Relaxed point defects in Ba4ZrO6 (R-3c)

Each is one defect in a periodic cell, named by the atoms that it adds and removes. Nearby atoms may have rearranged, and its site needn't be the most stable one. Unless it was free, the lattice is the bulk crystal's, which may come from another functional.

K in place of one Ba atom (Ba23KO36Zr6, charge -1), loosely relaxed in r2SCAN:
66
Lattice="5.2062 9.0174 0 10.4124 0 0 0 0 -12.9262" pbc="T T T"
Zr 0.001 0.002 -12.849
O 9.382 4.61 -12.009
O 12.143 5.817 -12.011
O 9.721 7.605 -12.012
Ba 5.21 3.004 -11.859
Ba 11.858 2.984 -11.826
Ba 7.083 6.275 -11.832
Ba 12.304 8.78 -11.829
O 1.752 0.227 -11.714
O 9.341 1.398 -11.711
O 4.532 7.388 -11.713
Zr 10.414 6.01 -10.773
O 6.246 1.618 -9.875
O 3.485 2.803 -9.876
O 5.892 4.6 -9.875
Ba 3.673 0.006 -9.705
Ba 8.583 3.175 -9.695
Ba 13.782 5.839 -9.692
K 5.21 9.016 -9.697
O 11.101 4.419 -9.526
O 8.694 6.217 -9.522
O 11.452 7.404 -9.526
Zr 5.208 3.007 -8.625
O 9.742 1.629 -7.682
O 14.548 7.617 -7.681
O 6.958 8.788 -7.681
Ba 7.11 0.249 -7.574
Ba 1.867 2.753 -7.572
Ba 6.65 6.02 -7.566
Ba 10.418 6.007 -7.539
O 4.513 1.412 -7.387
O 6.938 3.2 -7.389
O 4.177 4.403 -7.385
Zr 5.209 9.016 -6.546
O 11.455 4.62 -5.552
O 8.687 5.812 -5.554
O 11.102 7.609 -5.554
Ba 5.212 3.007 -5.404
Ba 8.979 2.994 -5.4
Ba 13.759 6.272 -5.394
Ba 8.507 8.773 -5.388
O 8.685 0.213 -5.224
O 1.051 1.398 -5.226
O 5.89 7.415 -5.225
Zr 10.414 6.012 -4.312
O 4.171 1.617 -3.407
O 6.931 2.801 -3.406
O 4.523 4.597 -3.409
Ba 0.007 0 -3.237
Ba 1.876 3.242 -3.237
Ba 7.074 5.78 -3.234
Ba 11.872 9.011 -3.229
O 9.729 4.418 -3.065
O 12.14 6.215 -3.066
O 9.375 7.399 -3.065
Zr 5.209 3.006 -2.156
O 11.098 1.602 -1.245
O 6.257 7.628 -1.246
O 13.891 8.806 -1.247
Ba 3.315 0.244 -1.075
Ba 8.546 2.736 -1.072
Ba 3.775 6.036 -1.082
Ba 10.413 6.012 -1.069
O 5.898 1.412 -0.918
O 3.484 3.21 -0.916
O 6.25 4.401 -0.917

K in place of one Ba atom (Ba23KO36Zr6, charge +1), loosely relaxed in r2SCAN:
66
Lattice="5.2062 9.0174 0 10.4124 0 0 0 0 -12.9262" pbc="T T T"
Zr 5.236 9.016 -12.841
O 9.365 4.598 -11.984
O 9.774 7.579 -11.973
Ba 5.173 2.987 -11.877
O 12.159 5.764 -11.941
Ba 7.112 6.249 -11.871
O 1.847 0.253 -11.814
Ba 11.862 2.986 -11.83
Ba 12.345 8.755 -11.777
O 9.384 1.374 -11.688
O 4.586 7.378 -11.707
Zr 10.401 5.986 -10.724
O 6.139 1.583 -9.85
O 5.98 4.578 -9.908
O 3.483 2.904 -9.842
Ba 8.552 3.108 -9.808
Ba 3.399 5.878 -9.795
K 5.57 8.941 -9.797
Ba 3.744 0.018 -9.743
O 10.991 4.306 -9.469
O 8.694 6.273 -9.5
O 11.477 7.335 -9.474
Zr 5.234 3.075 -8.653
O 9.323 0.753 -7.973
O 14.429 8.231 -7.955
Ba 1.986 2.83 -7.551
Ba 6.798 5.98 -7.572
O 6.959 8.82 -7.589
Ba 6.843 0.257 -7.461
Ba 10.436 5.948 -7.511
O 6.995 3.18 -7.399
O 4.218 4.576 -7.439
O 4.427 1.568 -7.323
Zr 5.335 8.974 -6.345
O 11.499 4.633 -5.515
O 8.679 5.738 -5.535
O 11.038 7.614 -5.518
Ba 5.229 3.169 -5.403
O 0.932 1.477 -5.291
Ba 8.933 2.988 -5.253
Ba 13.692 6.292 -5.261
O 5.853 7.344 -5.282
Ba 8.611 8.82 -5.333
O 8.713 0.129 -5.19
Zr 10.387 5.997 -4.279
O 4.172 1.664 -3.473
O 6.944 2.811 -3.424
O 4.523 4.655 -3.374
Ba 6.664 0.002 -3.179
Ba 12.288 3.258 -3.186
Ba 7.08 5.787 -3.169
Ba 0.003 0.004 -3.144
O 12.134 6.206 -3.053
O 9.373 7.395 -3.05
O 9.705 4.406 -3.048
Zr 5.21 3.014 -2.163
O 11.081 1.61 -1.26
O 6.263 7.622 -1.259
O 13.909 8.801 -1.233
Ba 3.348 0.242 -1.09
Ba 8.54 2.733 -1.051
Ba 3.784 6.031 -1.053
Ba 10.441 6.001 -1.037
O 5.896 1.418 -0.935
O 3.487 3.205 -0.942
O 6.251 4.39 -0.913

K in place of one Ba atom (Ba23KO36Zr6, charge +2, atomic moments summing to 0.9 μB), loosely relaxed in r2SCAN:
66
Lattice="5.2062 9.0174 0 10.4124 0 0 0 0 -12.9262" pbc="T T T"
Ba 11.655 3.238 -12.192
O 9.385 4.664 -12.095
O 12.117 5.96 -12.067
O 9.634 7.649 -11.952
Ba 4.876 2.764 -11.778
Ba 7.013 6.061 -11.838
O 9.544 1.412 -11.691
Ba 12.188 8.811 -11.74
O 4.687 7.542 -11.579
O 2.64 0.986 -11.319
Zr 10.382 6.062 -10.758
O 2.611 1.941 -10.23
O 5.682 4.475 -9.982
O 6.265 1.638 -9.82
Ba 8.66 3.191 -9.751
Ba 0.437 0.135 -9.735
Ba 13.797 5.931 -9.688
O 11.217 4.386 -9.636
O 8.692 6.009 -9.524
O 11.465 7.344 -9.49
K 9.191 8.81 -9.3
Zr 5.456 3.026 -8.495
O 9.812 1.603 -7.753
O 14.66 7.69 -7.823
Ba 7.123 0.157 -7.567
O 6.99 8.795 -7.559
Ba 1.956 2.7 -7.485
O 4.161 4.388 -7.509
Ba 10.434 5.866 -7.542
Ba 6.708 6.084 -7.514
O 7.045 3.29 -7.373
O 4.556 1.549 -7.342
Zr 0.004 0.006 -6.501
O 11.103 7.558 -5.621
O 11.455 4.579 -5.517
O 8.682 5.775 -5.547
Ba 9 2.991 -5.356
Ba 13.723 6.276 -5.397
Ba 8.569 8.796 -5.394
Ba 5.223 3.112 -5.322
O 8.669 0.187 -5.25
O 1.01 1.389 -5.179
O 5.853 7.371 -5.224
Zr 10.409 6.014 -4.321
O 4.184 1.638 -3.427
O 6.924 2.847 -3.354
O 4.523 4.647 -3.357
Ba 6.615 0.023 -3.288
Ba 12.271 3.251 -3.27
Ba 5.195 8.952 -3.295
Ba 7.09 5.763 -3.239
O 12.13 6.259 -3.077
O 9.351 7.452 -3.13
O 9.717 4.457 -3.004
Zr 5.18 3.011 -2.111
Ba 3.267 0.281 -1.162
O 11.112 1.485 -1.241
O 13.788 8.789 -1.225
Ba 8.444 2.831 -1.095
Ba 3.707 5.962 -1.1
Ba 10.362 6.185 -1.101
O 6.262 7.644 -1.104
O 3.399 3.236 -0.988
O 5.822 1.39 -0.888
O 6.157 4.319 -0.776
Zr 15.39 8.985 -0.111

F in place of one O atom (Ba24FO35Zr6, charge +1), loosely relaxed in r2SCAN:
66
Lattice="5.2062 9.0174 0 10.4124 0 0 0 0 -12.9262" pbc="T T T"
O 9.365 4.629 -12.024
O 12.14 5.798 -11.991
O 9.732 7.602 -12.003
Ba 5.188 3.002 -11.861
Ba 7.092 6.272 -11.876
Ba 11.848 3.002 -11.842
Ba 12.279 8.775 -11.849
O 1.72 0.194 -11.675
O 9.37 1.399 -11.681
O 4.528 7.432 -11.664
Zr 10.414 6.012 -10.762
O 6.234 1.593 -9.868
O 5.92 4.582 -9.872
O 3.485 2.805 -9.85
Ba 8.5 3.285 -9.8
Ba 10.394 0.016 -9.711
Ba 3.332 5.757 -9.694
Ba 8.96 9.015 -9.706
O 11.063 4.374 -9.523
O 8.668 6.21 -9.528
O 11.45 7.381 -9.506
Zr 5.225 2.988 -8.632
F 9.695 1.692 -7.742
O 14.581 7.681 -7.713
O 6.88 8.892 -7.715
Ba 6.684 5.959 -7.579
Ba 7.053 0.203 -7.528
Ba 1.938 2.768 -7.529
Ba 10.395 5.965 -7.544
O 4.525 1.414 -7.359
O 6.973 3.192 -7.402
O 4.186 4.396 -7.371
Zr 5.258 8.894 -6.385
O 11.09 7.61 -5.572
O 11.461 4.615 -5.55
O 8.676 5.801 -5.545
Ba 5.26 3.023 -5.388
Ba 13.715 6.215 -5.377
Ba 8.57 8.784 -5.372
O 8.696 0.233 -5.283
O 0.988 1.406 -5.261
Ba 8.975 3.015 -5.323
O 5.906 7.408 -5.213
Zr 10.408 6.016 -4.311
O 4.181 1.611 -3.424
O 6.956 2.796 -3.388
O 4.531 4.608 -3.413
Ba 10.385 0.033 -3.206
Ba 1.895 3.257 -3.23
Ba 7.093 5.764 -3.203
Ba 11.859 9.006 -3.214
O 9.726 4.42 -3.069
O 12.147 6.21 -3.085
O 9.387 7.414 -3.072
Zr 5.207 3.008 -2.161
O 6.227 7.634 -1.259
O 11.097 1.595 -1.247
O 13.887 8.818 -1.236
Ba 3.333 0.243 -1.076
Ba 8.524 2.774 -1.061
Ba 3.754 6.013 -1.079
Ba 10.432 6.018 -1.077
O 5.886 1.41 -0.921
O 3.477 3.206 -0.932
O 6.232 4.406 -0.915
Zr 10.41 0.008 -0.001

F in place of one O atom (Ba24FO35Zr6, charge +1), relaxed in HSE06:
66
Lattice="5.2062 9.0174 0 10.4124 0 0 0 0 -12.9262" pbc="T T T"
Zr 10.408 0.005 -12.924
O 9.362 4.634 -12.025
O 12.132 5.792 -11.994
O 9.741 7.601 -12.008
Ba 5.18 3.004 -11.862
Ba 7.097 6.285 -11.874
Ba 12.288 8.761 -11.85
Ba 11.843 3.003 -11.847
O 1.715 0.2 -11.68
O 9.371 1.391 -11.676
O 4.536 7.432 -11.665
Zr 10.414 6.013 -10.77
O 6.234 1.601 -9.87
O 5.907 4.578 -9.87
O 3.493 2.803 -9.845
Ba 8.481 3.308 -9.81
Ba 3.763 0.001 -9.714
Ba 3.322 5.749 -9.703
Ba 15.614 9.014 -9.72
O 11.053 4.379 -9.528
O 8.677 6.218 -9.532
O 11.447 7.372 -9.51
Zr 5.226 2.984 -8.627
F 9.701 1.696 -7.76
O 14.58 7.694 -7.719
O 6.876 8.887 -7.717
Ba 6.679 5.952 -7.579
Ba 7.041 0.204 -7.518
Ba 1.958 2.759 -7.521
Ba 10.397 5.969 -7.542
O 4.531 1.414 -7.361
O 6.97 3.193 -7.405
O 4.191 4.39 -7.374
Zr 5.258 8.898 -6.39
O 11.083 7.601 -5.566
O 11.458 4.622 -5.547
O 8.686 5.798 -5.542
Ba 5.261 3.017 -5.389
Ba 13.707 6.218 -5.372
Ba 8.575 8.778 -5.364
O 8.706 0.238 -5.288
O 0.988 1.398 -5.263
Ba 8.983 3.02 -5.308
O 5.896 7.418 -5.217
Zr 10.408 6.014 -4.304
O 4.177 1.622 -3.422
O 6.949 2.794 -3.385
O 4.539 4.601 -3.413
Ba 10.385 0.031 -3.2
Ba 1.9 3.27 -3.224
Ba 7.094 5.762 -3.205
Ba 11.843 9.013 -3.215
O 9.732 4.424 -3.063
O 12.141 6.216 -3.08
O 9.39 7.404 -3.064
Zr 5.208 3.007 -2.161
O 6.23 7.645 -1.256
O 11.085 1.59 -1.243
O 13.892 8.813 -1.234
Ba 3.325 0.258 -1.08
Ba 8.518 2.761 -1.066
Ba 3.776 6.014 -1.079
Ba 10.431 6.012 -1.073
O 5.875 1.415 -0.917
O 3.485 3.212 -0.934
O 6.234 4.396 -0.914

F in place of one O atom (Ba24FO35Zr6, atomic moments summing to 0.4 μB), relaxed in HSE06:
66
Lattice="5.2062 9.0174 0 10.4124 0 0 0 0 -12.9262" pbc="T T T"
O 9.367 4.626 -12.019
O 12.137 5.778 -11.97
O 9.741 7.574 -11.996
Ba 5.166 2.991 -11.88
Ba 7.085 6.293 -11.875
Ba 11.838 2.987 -11.84
Ba 12.274 8.765 -11.846
O 1.701 0.205 -11.666
O 9.339 1.399 -11.656
O 4.509 7.428 -11.627
Zr 10.41 6.003 -10.757
O 6.217 1.599 -9.876
O 3.485 2.801 -9.856
O 5.898 4.58 -9.89
Ba 8.472 3.3 -9.812
Ba 10.385 0.011 -9.725
Ba 13.733 5.761 -9.701
Ba 8.954 9.016 -9.717
O 11.042 4.374 -9.514
O 8.672 6.215 -9.519
O 11.434 7.368 -9.496
Zr 5.218 2.995 -8.64
F 9.687 1.728 -7.798
O 14.546 7.702 -7.747
O 6.861 8.885 -7.738
Ba 6.677 5.972 -7.59
Ba 7.019 0.2 -7.516
Ba 1.952 2.751 -7.52
Ba 10.386 5.967 -7.524
O 4.524 1.449 -7.367
O 6.969 3.214 -7.429
O 4.194 4.408 -7.387
Zr 5.235 8.903 -6.402
O 11.119 7.576 -5.557
O 11.478 4.611 -5.548
O 8.698 5.799 -5.511
Ba 5.29 3.035 -5.401
Ba 13.72 6.209 -5.369
O 8.681 0.266 -5.347
O 0.953 1.418 -5.323
Ba 8.993 3.021 -5.298
O 5.86 7.396 -5.266
Ba 8.542 8.766 -5.292
Zr 10.447 6.006 -4.287
O 4.263 1.645 -3.453
O 6.984 2.82 -3.392
O 4.572 4.614 -3.421
Ba 6.678 0.003 -3.212
Ba 10.369 0.02 -3.213
Ba 1.902 3.203 -3.238
Ba 7.106 5.818 -3.188
O 12.183 6.201 -3.074
O 9.766 4.418 -3.049
O 9.471 7.387 -3.034
Zr 5.242 3.018 -2.177
Ba 3.289 0.27 -1.16
O 11.045 1.601 -1.201
O 6.188 7.613 -1.193
O 13.867 8.788 -1.181
Ba 8.532 2.77 -1.068
Ba 3.78 6.005 -1.087
Ba 10.465 6.004 -1.061
O 3.492 3.21 -0.964
O 5.906 1.434 -0.933
O 6.247 4.403 -0.904
Zr 15.59 9.014 -0.006

Nb in place of one Zr atom (Ba24NbO36Zr5, charge +1), loosely relaxed in r2SCAN:
66
Lattice="5.2062 9.0174 0 10.4124 0 0 0 0 -12.9262" pbc="T T T"
O 9.377 4.6 -12.004
O 12.152 5.82 -12.006
O 9.71 7.611 -12.007
Ba 5.211 3.005 -11.86
Ba 11.867 3.02 -11.843
Ba 7.099 6.245 -11.849
Ba 12.269 8.773 -11.843
O 1.65 0.17 -11.739
O 9.441 1.34 -11.741
O 4.53 7.503 -11.74
Zr 10.413 6.011 -10.764
O 6.264 1.621 -9.879
O 3.474 2.78 -9.879
O 5.876 4.617 -9.877
Ba 8.533 3.254 -9.669
Ba 13.728 5.757 -9.665
Ba 8.974 9.015 -9.674
Ba 15.615 9.015 -9.668
O 11.114 4.421 -9.527
O 8.685 6.194 -9.528
O 11.439 7.417 -9.528
Zr 5.206 3.006 -8.629
O 9.726 1.595 -7.708
O 14.58 7.621 -7.707
O 6.931 8.816 -7.709
Ba 7.09 0.256 -7.544
Ba 1.885 2.761 -7.534
Ba 6.648 6.005 -7.537
Ba 10.414 6.012 -7.531
O 4.529 1.405 -7.391
O 6.93 3.218 -7.388
O 4.163 4.391 -7.388
Zr 5.206 9.016 -6.465
O 11.455 4.625 -5.538
O 8.686 5.804 -5.537
O 11.092 7.61 -5.537
Ba 5.2 3.003 -5.392
Ba 8.967 3.017 -5.391
Ba 13.737 6.25 -5.385
Ba 8.535 8.769 -5.383
O 8.691 0.2 -5.213
O 1.033 1.392 -5.214
O 5.894 7.425 -5.213
Zr 10.412 6.011 -4.298
O 4.18 1.599 -3.395
O 6.934 2.817 -3.398
O 4.505 4.595 -3.398
Ba 1.895 3.262 -3.262
Ba 7.082 5.755 -3.253
Ba 11.846 9.015 -3.252
Ba 5.208 9.014 -3.244
O 9.744 4.399 -3.049
O 12.143 6.235 -3.048
O 9.351 7.394 -3.048
Zr 5.206 3.005 -2.162
O 11.091 1.518 -1.188
O 6.184 7.67 -1.188
O 13.962 8.847 -1.188
Ba 3.345 0.243 -1.084
Ba 8.519 2.772 -1.079
Ba 3.755 6.002 -1.089
Ba 10.41 6.011 -1.066
O 5.906 1.405 -0.919
O 3.47 3.2 -0.918
O 6.242 4.414 -0.919
Nb -0.001 -0.001 -0.008

Nb in place of one Zr atom (Ba24NbO36Zr5, charge -1), loosely relaxed in r2SCAN:
66
Lattice="5.2062 9.0174 0 10.4124 0 0 0 0 -12.9262" pbc="T T T"
Nb 0 0.001 -12.91
O 9.376 4.615 -11.998
O 12.14 5.815 -11.997
O 9.721 7.606 -11.997
Ba 5.202 3.009 -11.842
Ba 11.87 3.008 -11.84
Ba 7.084 6.253 -11.844
Ba 12.283 8.782 -11.839
O 1.75 0.241 -11.732
O 9.329 1.394 -11.725
O 4.546 7.388 -11.736
Zr 10.415 6.014 -10.75
O 6.243 1.62 -9.86
O 3.48 2.8 -9.857
O 5.884 4.603 -9.858
Ba 5.209 9.016 -9.769
Ba 3.734 0.004 -9.677
Ba 8.542 3.241 -9.679
Ba 3.338 5.782 -9.675
O 11.106 4.425 -9.511
O 8.693 6.208 -9.509
O 11.446 7.409 -9.512
Zr 5.205 3.007 -8.61
O 9.722 1.601 -7.692
O 14.573 7.618 -7.688
O 6.937 8.812 -7.692
Ba 7.108 0.253 -7.543
Ba 1.866 2.74 -7.543
Ba 6.652 6.025 -7.539
Ba 10.418 6.017 -7.521
O 4.521 1.41 -7.374
O 6.927 3.207 -7.37
O 4.166 4.396 -7.37
Zr 0 0.001 -6.451
O 11.454 4.622 -5.532
O 8.692 5.813 -5.531
O 11.099 7.608 -5.529
Ba 5.2 3 -5.378
Ba 8.969 2.994 -5.364
Ba 13.754 6.278 -5.357
Ba 8.512 8.767 -5.359
O 8.683 0.206 -5.208
O 1.045 1.4 -5.211
O 5.898 7.418 -5.208
Zr 10.414 6.012 -4.295
O 4.167 1.611 -3.388
O 6.927 2.804 -3.394
O 4.518 4.595 -3.39
Ba 1.871 3.239 -3.228
Ba 7.078 5.774 -3.221
Ba 11.881 9.013 -3.225
Ba 10.41 0.001 -3.131
O 9.735 4.414 -3.046
O 12.14 6.218 -3.046
O 9.375 7.399 -3.044
Zr 5.205 3.003 -2.152
O 11.079 1.632 -1.167
O 6.288 7.621 -1.18
O 13.866 8.782 -1.172
Ba 3.337 0.231 -1.062
Ba 8.538 2.766 -1.06
Ba 3.746 6.014 -1.064
Ba 10.416 6.009 -1.06
O 5.894 1.41 -0.902
O 3.48 3.209 -0.904
O 6.247 4.399 -0.902

Nb in place of one Zr atom (Ba24NbO36Zr5, atomic moments summing to 0.8 μB), relaxed in r2SCAN:
66
Lattice="5.2062 9.0174 0 10.4124 0 0 0 0 -12.9262" pbc="T T T"
O 9.371 4.61 -12.01
O 12.134 5.811 -12.011
O 9.713 7.603 -12.011
Ba 5.199 3.01 -11.857
Ba 11.865 3.01 -11.855
Ba 7.084 6.249 -11.86
Ba 12.279 8.767 -11.858
O 1.724 0.209 -11.737
O 9.361 1.388 -11.739
O 4.523 7.417 -11.74
Zr 10.408 6.01 -10.766
O 6.252 1.62 -9.874
O 3.474 2.788 -9.87
O 5.877 4.606 -9.871
Ba 3.756 0.001 -9.687
Ba 8.533 3.251 -9.688
Ba 13.734 5.762 -9.692
Ba 15.611 9.015 -9.747
O 11.1 4.418 -9.522
O 8.682 6.206 -9.525
O 11.442 7.408 -9.526
Zr 5.202 3.004 -8.624
O 9.719 1.593 -7.715
O 14.574 7.62 -7.714
O 6.925 8.811 -7.717
Ba 7.094 0.25 -7.552
Ba 1.868 2.744 -7.551
Ba 6.644 6.014 -7.546
Ba 10.406 6.016 -7.537
O 4.52 1.407 -7.384
O 6.928 3.211 -7.384
O 4.159 4.392 -7.383
Zr 15.614 9.015 -6.466
O 11.45 4.62 -5.55
O 8.681 5.804 -5.547
O 11.091 7.609 -5.546
Ba 5.204 3 -5.392
Ba 8.965 3 -5.38
Ba 13.74 6.267 -5.381
Ba 8.517 8.765 -5.384
O 8.685 0.201 -5.216
O 1.035 1.392 -5.217
O 5.889 7.422 -5.213
Zr 10.408 6.011 -4.309
O 4.164 1.607 -3.404
O 6.925 2.805 -3.407
O 4.509 4.598 -3.407
Ba 10.405 0.006 -3.181
Ba 12.289 3.253 -3.243
Ba 7.082 5.757 -3.241
Ba 11.861 9.015 -3.239
O 9.734 4.408 -3.06
O 12.135 6.224 -3.06
O 9.36 7.396 -3.058
Zr 5.201 3.004 -2.166
O 11.089 1.6 -1.19
O 6.248 7.625 -1.196
O 13.886 8.806 -1.194
Ba 3.332 0.242 -1.074
Ba 8.526 2.765 -1.079
Ba 3.748 6.007 -1.072
Ba 10.408 6.005 -1.072
O 5.892 1.41 -0.919
O 3.474 3.204 -0.921
O 6.238 4.402 -0.92
Nb 10.41 -0.001 -0.002

Nb in place of one Zr atom (Ba24NbO36Zr5, charge +1), relaxed in HSE06:
66
Lattice="5.2062 9.0174 0 10.4124 0 0 0 0 -12.9262" pbc="T T T"
O 9.379 4.608 -12.004
O 12.141 5.815 -12.005
O 9.717 7.605 -12.008
Ba 5.204 3.01 -11.856
Ba 11.859 3.02 -11.836
Ba 7.106 6.252 -11.839
Ba 12.274 8.76 -11.835
O 1.645 0.174 -11.747
O 9.44 1.332 -11.745
O 4.538 7.506 -11.748
Zr 10.412 6.011 -10.762
O 6.269 1.633 -9.879
O 3.481 2.773 -9.875
O 5.864 4.615 -9.875
Ba 8.528 3.277 -9.663
Ba 13.716 5.744 -9.663
Ba 5.207 9.011 -9.674
Ba 8.99 9.014 -9.666
O 11.106 4.428 -9.522
O 8.694 6.202 -9.525
O 11.437 7.408 -9.526
Zr 5.206 3.006 -8.629
O 9.732 1.587 -7.715
O 14.581 7.629 -7.71
O 6.922 8.81 -7.712
Ba 7.097 0.263 -7.539
Ba 1.886 2.745 -7.536
Ba 6.636 6.007 -7.536
Ba 10.41 6.016 -7.526
O 4.539 1.409 -7.394
O 6.925 3.223 -7.393
O 4.16 4.38 -7.39
Zr 0 -0.001 -6.464
O 11.457 4.635 -5.538
O 8.693 5.795 -5.534
O 11.08 7.607 -5.533
Ba 5.207 3 -5.399
Ba 8.98 3.01 -5.391
Ba 13.733 6.267 -5.389
Ba 8.522 8.755 -5.388
O 8.697 0.205 -5.215
O 1.036 1.386 -5.216
O 5.886 7.43 -5.211
Zr 10.412 6.011 -4.298
O 4.181 1.608 -3.398
O 6.925 2.813 -3.399
O 4.513 4.588 -3.402
Ba 6.627 0.003 -3.261
Ba 10.411 0.005 -3.25
Ba 1.904 3.274 -3.264
Ba 7.088 5.739 -3.261
O 9.755 4.401 -3.051
O 12.137 6.244 -3.051
O 9.349 7.383 -3.048
Zr 5.206 3.004 -2.163
O 11.081 1.51 -1.177
O 6.179 7.684 -1.18
O 13.974 8.843 -1.177
Ba 3.344 0.255 -1.088
Ba 8.513 2.766 -1.087
Ba 3.76 5.996 -1.089
Ba 10.414 6.007 -1.069
O 5.902 1.411 -0.916
O 3.477 3.201 -0.919
O 6.239 4.408 -0.92
Nb 0 0 0.001

Nb in place of one Zr atom (Ba24NbO36Zr5, atomic moments summing to 0.8 μB), relaxed in HSE06:
66
Lattice="5.2062 9.0174 0 10.4124 0 0 0 0 -12.9262" pbc="T T T"
O 9.37 4.619 -12.011
O 12.127 5.806 -12.012
O 9.724 7.6 -12.015
Ba 5.199 3.009 -11.855
Ba 11.85 3.005 -11.86
Ba 7.091 6.264 -11.863
Ba 12.286 8.761 -11.86
O 1.715 0.213 -11.741
O 9.362 1.376 -11.739
O 4.531 7.421 -11.743
Zr 10.408 6.01 -10.769
O 6.249 1.627 -9.874
O 3.48 2.787 -9.87
O 5.871 4.603 -9.87
Ba 15.614 9.013 -9.756
Ba 3.764 0.001 -9.691
Ba 8.528 3.258 -9.691
Ba 13.726 5.753 -9.69
O 11.091 4.422 -9.525
O 8.69 6.213 -9.528
O 11.443 7.399 -9.529
Zr 5.202 3.004 -8.625
O 9.727 1.585 -7.718
O 14.577 7.629 -7.715
O 6.915 8.81 -7.717
Ba 7.098 0.257 -7.551
Ba 1.873 2.741 -7.55
Ba 6.634 6.014 -7.547
Ba 10.406 6.016 -7.536
O 4.526 1.41 -7.388
O 6.922 3.214 -7.387
O 4.161 4.384 -7.385
Zr 15.614 9.015 -6.465
O 11.448 4.63 -5.548
O 8.688 5.801 -5.543
O 11.084 7.604 -5.542
Ba 5.202 2.999 -5.395
Ba 8.977 3.001 -5.381
Ba 13.737 6.271 -5.381
Ba 8.511 8.757 -5.383
O 8.693 0.204 -5.215
O 1.032 1.384 -5.217
O 5.882 7.43 -5.212
Zr 10.408 6.01 -4.306
O 4.165 1.615 -3.401
O 6.918 2.8 -3.403
O 4.519 4.592 -3.405
Ba 10.407 0.003 -3.174
Ba 1.883 3.261 -3.242
Ba 7.083 5.754 -3.239
Ba 11.847 9.014 -3.238
O 9.738 4.412 -3.06
O 12.13 6.226 -3.061
O 9.362 7.388 -3.057
Zr 5.201 3.003 -2.162
O 11.08 1.594 -1.188
O 6.247 7.637 -1.194
O 13.893 8.8 -1.192
Ba 3.325 0.251 -1.069
Ba 8.52 2.75 -1.071
Ba 3.762 6.01 -1.07
Ba 10.41 6.005 -1.076
O 5.885 1.414 -0.916
O 3.482 3.21 -0.919
O 6.24 4.394 -0.919
Nb 15.615 9.016 -0.002

Nb in place of one Zr atom (Ba24NbO36Zr5, charge -1), loosely relaxed in HSE06:
66
Lattice="5.2062 9.0174 0 10.4124 0 0 0 0 -12.9262" pbc="T T T"
Nb 0 0.001 -12.912
O 9.378 4.625 -11.995
O 12.129 5.809 -11.993
O 9.73 7.597 -11.997
Ba 11.862 3.007 -11.851
Ba 7.09 6.262 -11.856
Ba 12.286 8.774 -11.854
Ba 5.202 3.009 -11.843
O 1.758 0.251 -11.737
O 9.315 1.396 -11.731
O 4.549 7.373 -11.741
Zr 10.414 6.013 -10.749
O 6.244 1.628 -9.862
O 3.487 2.797 -9.856
O 5.879 4.598 -9.86
Ba 10.412 0.001 -9.809
Ba 3.743 0.005 -9.683
Ba 8.541 3.243 -9.684
Ba 13.745 5.776 -9.679
O 11.094 4.426 -9.508
O 8.699 6.218 -9.508
O 11.45 7.399 -9.511
Zr 5.207 3.006 -8.613
O 9.73 1.598 -7.688
O 14.572 7.626 -7.685
O 6.931 8.807 -7.688
Ba 7.117 0.26 -7.55
Ba 1.868 2.734 -7.549
Ba 6.637 6.028 -7.548
Ba 10.413 6.017 -7.522
O 4.527 1.416 -7.374
O 6.923 3.21 -7.372
O 4.17 4.387 -7.369
Zr 0.001 0 -6.448
O 11.449 4.631 -5.535
O 8.695 5.809 -5.531
O 11.094 7.603 -5.53
Ba 5.203 3 -5.379
Ba 8.982 2.991 -5.356
Ba 13.752 6.282 -5.351
Ba 8.504 8.76 -5.353
O 8.688 0.21 -5.208
O 1.046 1.392 -5.21
O 5.89 7.42 -5.208
Zr 10.413 6.012 -4.293
O 4.165 1.62 -3.388
O 6.921 2.797 -3.394
O 4.529 4.594 -3.393
Ba 1.875 3.247 -3.225
Ba 7.08 5.773 -3.216
Ba 11.873 9.012 -3.218
Ba 5.205 9.015 -3.091
O 9.741 4.421 -3.044
O 12.131 6.221 -3.046
O 9.376 7.39 -3.041
Zr 5.206 3.005 -2.154
O 11.074 1.645 -1.164
O 6.303 7.62 -1.172
O 13.859 8.771 -1.167
Ba 3.756 6.016 -1.054
Ba 10.416 6.008 -1.058
Ba 3.333 0.24 -1.049
Ba 8.533 2.757 -1.049
O 5.887 1.421 -0.904
O 3.492 3.213 -0.908
O 6.243 4.39 -0.905
